Relaxed crystal structures

As2Te3 (R-3m), relaxed in vdW-DF-cx:
{"group": "R-3m", "cell": {"a": 4.056, "c": 28.847}, "sites": [["As", "6c", 0, 0, 0.3968], ["Te", "3a", 0, 0, 0], ["Te", "6c", 0, 0, 0.2143]]}

GaGeTe (R-3m), relaxed in vdW-DF-cx:
{"group": "R-3m", "cell": {"a": 4.06, "c": 34.743}, "sites": [["Ga", "6c", 0, 0, 0.2484], ["Ge", "6c", 0, 0, 0.1782], ["Te", "6c", 0, 0, 0.3813]]}
